Relaxed crystal structures

NiPd3Ge3As (Pm), relaxed in r2SCAN:
{"group": "Pm", "cell": {"a": 5.648, "b": 3.588, "c": 6.191, "beta": 90.02}, "sites": [["Ni", "1a", 0.005, 0, 0.192], ["Pd", "1b", 0.5009, 0.5, 0.6874], ["Pd", "1b", 0.9976, 0.5, 0.8013], ["Pd", "1a", 0.5036, 0, 0.2956], ["Ge", "1a", 0.1854, 0, 0.568], ["Ge", "1b", 0.2956, 0.5, 0.0827], ["As", "1b", 0.8285, 0.5, 0.3993], ["Ge", "1a", 0.696, 0, 0.9218]]}

NiPd3GeSb3 (Pm), relaxed in r2SCAN:
{"group": "Pm", "cell": {"a": 5.545, "b": 3.966, "c": 6.867, "beta": 90.87}, "sites": [["Ni", "1a", 0, 0, 0.24], ["Pd", "1b", 0.5141, 0.5, 0.7002], ["Pd", "1b", 1.0073, 0.5, 0.7477], ["Pd", "1a", 0.5232, 0, 0.2579], ["Sb", "1a", 0.2297, 0, 0.5607], ["Sb", "1b", 0.2388, 0.5, 0.0921], ["Ge", "1b", 0.7977, 0.5, 0.3929], ["Sb", "1a", 0.7501, 0, 0.9128]]}

NiPd3AlGe3 (Pm), relaxed in r2SCAN:
{"group": "Pm", "cell": {"a": 5.712, "b": 3.405, "c": 6.267, "beta": 89.73}, "sites": [["Ni", "1a", 0.005, 0, 0.19], ["Pd", "1b", 0.5037, 0.5, 0.6894], ["Pd", "1b", 1.0005, 0.5, 0.8112], ["Pd", "1a", 0.5109, 0, 0.3066], ["Al", "1a", 0.186, 0, 0.5652], ["Ge", "1b", 0.301, 0.5, 0.0845], ["Ge", "1b", 0.8355, 0.5, 0.4177], ["Ge", "1a", 0.6929, 0, 0.9325]]}
